Relaxed structures from a DFT study of interstitial H in amorphous InGaZnO4 of low density (5.53 g/cm³)

They can include metastable forms and reference structures, such as a clean host or a free molecule. Learned potentials proposed many of the starting structures, and made any amorphous part.

A periodic cell (24 Ga, 1 H, 24 In, 96 O and 24 Zn atoms, charge -1), relaxed in r2SCAN:
169
Lattice="13.1141 0 0 0 13.1141 0 0 0 13.1141" pbc="T T T"
Zn 6.421 7.428 0.096
O 5.529 2.997 0.172
O 0.376 5.564 0.228
O 11.722 9.677 0.249
In 9.71 6.266 0.396
O 11.938 0.483 0.469
O 7.899 1.72 0.573
Zn 0.511 10.126 0.606
In 7.832 10.759 0.698
O 2.131 2.314 0.82
Zn 1.781 4.261 0.85
O 3.667 5.134 0.797
O 6.238 12.143 0.788
O 8.26 4.7 0.931
O 6.465 9.163 1.037
O 3.738 8.179 1.091
Ga 4.7 9.806 1.124
O 2.21 12.342 1.333
Ga 4.311 6.577 1.736
O 6.153 6.467 1.799
O 9.771 0.509 1.94
Ga 2.65 0.929 1.895
Zn 4.671 3.194 1.905
O 4.516 1.048 1.998
In 10.661 9.184 1.96
Zn 12.676 5.688 2.138
O 9.324 7.568 2.116
O 9.371 10.747 2.073
O 12.385 7.664 2.218
Ga 11.584 0.663 2.274
Ga 8.333 1.552 2.405
O 1.206 9.787 2.366
O 4.209 10.784 2.61
O 1.005 4.484 2.74
Ga 7.728 4.608 2.747
Ga 2.387 11.153 2.75
In 5.541 12.518 2.775
O 11.816 2.383 2.921
O 6.237 3.645 3.038
In 7.348 7.787 3.012
O 8.92 3.128 3.157
O 11.139 5.171 3.196
O 6.898 11.114 3.348
O 1.776 1.274 3.446
Zn 0.538 2.709 3.436
O 3.412 6.479 3.36
O 7.112 0.773 3.521
Ga 0.108 8.794 3.463
O 12.403 12.708 3.469
O 3.62 3.618 3.576
Ga 10.619 3.504 3.732
Ga 2.444 4.961 3.775
Zn 9.968 6.588 3.77
O 11.675 9.814 3.812
O 8.103 5.954 3.896
Zn 8.73 10.994 3.885
O 5.534 8.299 3.952
O 8.127 9.097 4.521
O 2.012 11.549 4.477
Ga 11.563 11.505 4.581
Ga 4.503 7.061 4.726
In 5.266 3.622 4.875
In 6.072 10.065 4.89
In 0.937 0.179 5.001
O 0.451 8.043 5.106
O 9.862 11.915 5.115
Ga 6.713 1.011 5.28
O 0.289 2.207 5.449
O 1.778 5.419 5.414
O 4.948 11.81 5.441
O 4.952 1.632 5.474
O 10.446 3.556 5.609
O 5.287 5.625 5.601
O 10.427 7.209 5.565
O 3.433 7.973 5.883
O 7.153 2.744 5.999
Ga 1.787 7.168 6.042
Zn 3.081 11.58 6.031
O 12.657 12.032 5.993
Zn 8.886 8.409 6.132
Zn 1.265 3.756 6.339
Zn 12.05 8.133 6.381
O 7.338 12.915 6.5
In 10.943 5.403 6.577
Zn 3.51 1.385 6.791
O 2.116 0.093 6.896
In 11.973 2.216 6.933
O 5.993 9.654 6.936
In 8.841 3.007 7.131
O 2.89 3.193 7.089
In 9.251 12.346 7.135
O 12.637 4.236 7.193
O 8.975 10.037 7.312
O 10.116 1.404 7.403
Zn 4.285 8.84 7.413
In 5.896 6.031 7.535
O 7.699 7.325 7.464
O 11.958 9.581 7.521
In 5.628 11.941 7.474
Ga 12.586 11.279 7.642
Zn 5.972 2.229 7.66
O 3.504 10.584 7.666
O 1.458 7.147 7.813
O 9.36 4.89 7.869
O 11.788 6.779 7.922
O 4.926 0.707 8.177
O 5.337 4.057 8.174
O 10.96 11.909 8.331
Zn 0.233 5.689 8.384
In 7.369 9.518 8.543
O 12.626 1.208 8.646
O 4.527 7.274 8.617
Zn 10.466 9.954 8.742
Ga 8.615 6.307 8.759
O 7.5 2.699 8.858
O 0.779 11.459 8.908
In 3.253 3.813 9.04
In 1.427 0.457 9.175
Ga 2.525 10.772 9.185
O 6.441 11.269 9.231
O 8.721 0.07 9.261
Zn 2.571 7.339 9.322
O 1.462 4.801 9.51
O 6.975 5.759 9.507
In 10.827 0.505 9.597
Zn 11.549 7.53 9.704
O 2.942 1.895 9.806
Ga 6.383 4.028 9.902
O 9.578 7.285 9.943
Zn 4.559 0.439 10.144
O 2.299 9.198 10.129
O 9.063 10.087 10.121
O 3.031 12.241 10.111
Ga 8.026 1.626 10.323
Zn 5.605 7.166 10.267
O 6.879 8.546 10.299
O 11.76 9.35 10.435
Zn 7.769 11.947 10.474
O 4.658 4.343 10.635
O 12.679 6.462 10.883
Zn 0.464 9.758 10.896
O 6.528 0.678 10.994
O 9.746 1.668 11.114
Ga 8.543 8.431 11.07
O 0.767 0.923 11.226
O 2.598 6.587 11.187
O 7.527 3.463 11.265
Ga 1.046 5.427 11.281
O 11.354 12.385 11.295
H 7.778 6.021 11.631
In 10.482 10.498 11.781
In 2.415 2.014 11.885
O 2.237 4.115 11.951
Ga 3.867 5.278 12.029
O 4.982 6.884 12.031
O 3.897 0.522 12.148
O 8.002 6.781 12.192
In 3.006 8.413 12.206
O 0.878 11.333 12.201
Ga 12.92 12.85 12.196
Zn 2.882 11.923 12.317
O 8.77 11.932 12.274
O 0.948 8.599 12.533
O 3.881 10.279 12.635
O 9.035 9.162 12.692
In 9.824 0.546 12.879
In 12.401 7.356 12.851
In 5.773 0.863 13.024
Ga 7.31 3.428 13.075

A periodic cell (24 Ga, 1 H, 24 In, 96 O and 24 Zn atoms, charge -1), relaxed in HSE06:
169
Lattice="13.1141 0 0 0 13.1141 0 0 0 13.1141" pbc="T T T"
O 0.381 5.543 0.075
Zn 6.519 7.377 0.105
O 5.658 2.879 0.185
O 11.966 0.545 0.447
In 9.734 6.29 0.417
O 8.079 1.735 0.481
O 11.59 10.32 0.531
In 7.849 10.722 0.555
O 2.151 2.253 0.792
Zn 1.782 4.203 0.807
O 3.748 4.962 0.801
Zn 0.378 10.126 0.769
O 6.353 12.183 0.806
O 8.279 4.722 0.873
O 3.797 8.031 1.029
O 6.479 9.151 1.021
Ga 4.693 9.664 1.176
O 2.24 12.343 1.444
Ga 4.383 6.435 1.685
O 6.22 6.436 1.813
O 9.824 0.452 1.936
Zn 4.704 3.142 1.89
Ga 2.651 0.951 1.971
O 4.509 1.016 2.022
Zn 12.702 5.811 1.992
In 10.592 9.292 1.982
O 9.316 7.618 2.053
O 9.036 10.61 2.207
Ga 11.623 0.674 2.269
Ga 8.437 1.578 2.315
O 12.295 7.74 2.282
O 1.21 9.817 2.504
O 4.268 10.764 2.588
O 0.968 4.516 2.65
Ga 7.689 4.668 2.694
In 5.605 12.512 2.72
Ga 2.454 11.133 2.841
O 11.793 2.398 2.92
O 11.06 5.201 2.876
O 6.177 3.757 3.043
In 7.346 7.816 3.005
O 8.904 3.173 3.09
O 3.44 6.406 3.276
O 7.134 0.896 3.378
O 1.703 1.306 3.457
Zn 0.492 2.754 3.46
Ga 0.028 8.822 3.517
O 3.549 3.583 3.585
Ga 10.603 3.597 3.623
O 12.395 12.77 3.552
Ga 2.398 4.961 3.717
Zn 10.031 6.616 3.692
O 8.151 5.996 3.835
O 5.463 8.347 3.832
O 11.604 9.87 3.831
Zn 8.563 11.013 4.013
O 6.694 11.477 4.059
O 2.254 11.728 4.524
Ga 4.457 7.098 4.644
O 7.993 9.091 4.554
Ga 11.551 11.534 4.614
In 5.182 3.737 4.856
In 0.954 0.176 5.035
Ga 6.808 1.247 5.112
In 5.963 9.9 5.116
O 9.851 11.944 5.137
O 0.355 8.093 5.163
O 1.658 5.42 5.325
O 5.028 1.703 5.479
O 0.311 2.212 5.493
O 10.489 3.712 5.5
O 10.448 7.206 5.51
O 5.26 5.707 5.563
O 3.299 7.927 5.738
O 7.2 2.951 5.876
Ga 1.687 7.147 6.034
O 12.758 11.832 6.006
Zn 8.826 8.266 6.075
O 4.88 11.349 6.186
Zn 2.949 11.452 6.29
Zn 1.313 3.793 6.361
Zn 11.999 8.199 6.43
O 7.42 0.152 6.451
In 11.003 5.431 6.576
Zn 3.522 1.394 6.766
O 2.104 0.121 6.939
O 5.819 8.708 6.882
In 12.031 2.286 6.984
O 2.973 3.225 7.047
In 9.306 12.65 7.036
In 8.859 3.122 7.053
O 8.708 9.962 7.2
O 10.142 1.532 7.265
O 12.692 4.256 7.274
O 7.854 7.125 7.42
Zn 3.961 8.693 7.431
Zn 5.997 2.474 7.517
In 5.902 6.265 7.459
O 2.703 10.06 7.581
In 5.893 12.383 7.581
Ga 12.55 11.208 7.71
O 1.45 7.146 7.812
O 11.837 9.511 7.784
O 11.809 6.805 7.869
O 9.546 4.829 7.967
O 5.407 4.255 8.13
O 4.975 0.981 8.207
O 10.903 11.96 8.215
In 7.115 9.382 8.379
Zn 0.232 5.714 8.515
Zn 10.135 10.082 8.506
O 12.618 1.196 8.652
O 4.464 7.191 8.746
O 7.533 2.745 8.782
Ga 8.705 6.228 8.799
In 3.379 3.783 9.005
In 1.436 0.409 9.148
O 6.519 11.233 9.102
O 0.615 11.444 9.081
O 8.741 0.114 9.158
Ga 2.356 10.654 9.233
Zn 2.549 7.123 9.386
O 1.769 4.995 9.477
Zn 11.582 7.703 9.544
In 10.871 0.475 9.612
O 7.089 5.788 9.605
O 3.108 12.22 9.716
O 2.9 1.897 9.795
Ga 6.449 4.076 9.855
O 9.636 7.358 9.874
Zn 4.492 0.462 10.114
O 9.168 10.165 10.142
O 6.91 8.577 10.249
Ga 8.04 1.651 10.259
Zn 5.654 7.138 10.31
O 2.188 9.15 10.305
Zn 7.9 11.892 10.363
O 4.728 4.163 10.638
O 12.816 6.328 10.605
O 6.57 0.627 10.922
Ga 8.6 8.481 10.986
O 11.812 9.004 10.969
O 9.778 1.618 11.052
Zn 0.449 9.789 11.089
O 0.809 0.847 11.214
O 7.579 3.399 11.202
O 11.431 12.351 11.243
Ga 1.166 5.399 11.303
O 2.702 6.572 11.37
H 7.833 6.116 11.573
In 10.526 10.527 11.826
In 2.425 1.95 11.869
O 2.295 4.042 11.931
Ga 3.98 5.164 12.029
O 3.904 0.414 12.107
O 5.24 6.572 12.052
O 8.113 6.841 12.149
O 8.814 11.966 12.24
Ga 12.943 12.824 12.22
In 2.812 8.43 12.313
O 0.922 11.327 12.329
In 12.278 7.232 12.482
O 9.046 9.201 12.643
O 3.829 10.22 12.741
Zn 2.884 11.902 12.665
O 0.786 8.55 12.75
In 9.866 0.565 12.86
In 5.825 0.815 12.919
Ga 7.404 3.4 13.008

A periodic cell (24 Ga, 24 In, 96 O and 24 Zn atoms), relaxed in r2SCAN:
168
Lattice="13.1141 0 0 0 13.1141 0 0 0 13.1141" pbc="T T T"
Zn 6.294 7.617 0.019
O 5.468 3.082 0.26
O 11.698 10.286 0.407
O 11.968 0.551 0.471
O 13.072 5.386 0.519
In 9.308 6.342 0.476
O 7.842 1.732 0.588
Zn 0.521 10.224 0.563
O 3.459 5.303 0.68
O 2.093 2.403 0.754
Zn 1.582 4.322 0.795
O 6.058 12.271 0.889
O 8.205 4.677 1.022
O 3.736 8.29 1.033
O 6.461 9.323 1.007
Ga 4.683 9.936 1.084
In 7.695 11.06 1.055
O 2.183 12.375 1.276
O 6.086 6.545 1.688
Ga 4.24 6.652 1.659
Ga 2.564 0.988 1.822
In 10.764 9.064 1.813
O 9.748 0.435 1.907
O 4.422 1.106 2.028
Zn 4.642 3.164 2.021
O 9.328 10.492 2.105
O 9.291 7.54 2.208
O 12.428 7.704 2.209
Ga 11.573 0.649 2.269
O 1.206 9.826 2.321
Ga 8.341 1.524 2.379
Zn 12.54 5.709 2.359
O 4.189 10.838 2.623
Ga 2.362 11.2 2.712
O 0.934 4.499 2.815
O 11.765 2.376 2.925
Ga 7.651 4.535 2.887
In 5.423 12.62 2.949
In 7.29 7.777 2.977
O 8.898 3.102 3.179
O 6.13 3.664 3.211
O 3.385 6.504 3.305
O 6.95 11.204 3.27
O 1.669 1.24 3.37
Zn 0.501 2.723 3.44
Ga 0.112 8.864 3.445
O 7.116 0.796 3.515
O 12.343 12.716 3.509
O 3.502 3.61 3.588
O 11.139 5.183 3.582
Ga 10.59 3.448 3.804
Ga 2.394 5.016 3.755
O 11.655 9.81 3.808
O 8.001 5.958 3.931
Zn 9.854 6.601 3.859
O 5.487 8.315 3.876
Zn 8.782 10.86 3.927
O 1.984 11.553 4.451
O 8.041 9.08 4.556
Ga 11.545 11.473 4.607
Ga 4.479 7.068 4.674
In 6.042 10.088 4.764
In 0.898 0.165 4.981
In 5.016 3.584 5.021
O 0.438 8.071 5.069
O 9.84 11.825 5.184
Ga 6.774 1.046 5.278
O 4.958 11.841 5.307
O 4.968 1.52 5.362
O 1.839 5.479 5.446
O 0.321 2.181 5.453
O 5.209 5.636 5.593
O 10.382 7.236 5.605
O 10.442 3.41 5.671
O 3.44 8.068 5.793
Ga 1.805 7.258 5.986
Zn 3.093 11.591 5.965
O 12.633 12.032 6.021
O 7.146 2.715 6.077
Zn 8.876 8.427 6.149
Zn 1.359 3.72 6.26
Zn 12.034 8.152 6.339
In 10.976 5.367 6.468
O 7.357 12.911 6.504
Zn 3.563 1.301 6.708
O 3.128 3.212 6.804
O 5.998 9.733 6.836
O 2.123 0.088 6.877
In 11.985 2.2 6.92
O 12.695 4.228 7.058
In 8.863 2.943 7.177
In 9.244 12.293 7.205
Zn 4.31 8.874 7.324
O 7.692 7.311 7.411
In 5.65 11.934 7.428
O 10.137 1.342 7.491
In 5.926 6.021 7.477
O 11.944 9.56 7.526
O 9.005 9.986 7.456
O 3.576 10.646 7.613
Zn 6.065 2.158 7.717
Ga 12.569 11.253 7.659
O 9.391 4.857 7.773
O 11.824 6.746 7.845
O 1.473 7.312 7.76
Zn 0.336 5.741 8.089
O 4.945 0.689 8.157
O 5.419 4.024 8.153
O 10.953 11.852 8.419
O 4.587 7.316 8.529
In 7.282 9.47 8.465
O 12.635 1.207 8.634
Ga 8.638 6.247 8.656
In 3.406 3.759 8.847
Zn 10.494 9.888 8.838
O 7.543 2.674 8.919
O 0.798 11.432 8.902
In 1.428 0.462 9.148
O 1.614 4.754 9.115
Ga 2.583 10.827 9.128
Zn 2.667 7.459 9.205
O 6.477 11.245 9.21
O 6.999 5.739 9.432
O 8.702 13.106 9.351
In 10.813 0.529 9.585
O 2.941 1.942 9.728
Zn 11.639 7.467 9.66
O 9.66 7.17 9.823
Ga 6.412 4.048 9.932
Zn 4.57 0.461 10.14
O 2.385 9.262 10.086
O 3.046 12.298 10.061
Zn 5.647 7.101 10.218
O 6.916 8.487 10.184
Ga 8.006 1.59 10.388
O 11.847 9.311 10.407
O 9.173 9.899 10.459
O 4.647 4.416 10.599
Zn 7.687 11.925 10.581
Ga 1.159 5.359 10.787
O 12.744 6.309 10.806
Zn 0.529 9.853 10.802
Ga 8.575 8.202 10.922
O 6.505 0.627 11.05
O 2.564 6.626 11.014
O 9.725 1.654 11.149
O 0.763 0.96 11.187
O 7.466 3.402 11.31
O 11.341 12.459 11.312
In 2.377 2.101 11.817
In 10.64 10.523 11.793
O 2.085 4.193 11.852
O 4.876 7.023 11.943
Ga 3.786 5.363 11.954
O 3.851 0.617 12.112
In 3.058 8.483 12.12
O 0.905 11.391 12.115
Ga 12.938 12.903 12.203
O 7.992 7.254 12.344
Zn 2.873 11.995 12.283
O 8.75 11.786 12.407
O 0.978 8.676 12.488
O 3.895 10.374 12.576
In 12.706 7.191 12.781
In 9.868 0.465 12.851
O 10.711 7.661 12.932
In 5.679 0.95 13.073
Ga 7.253 3.441 13.11
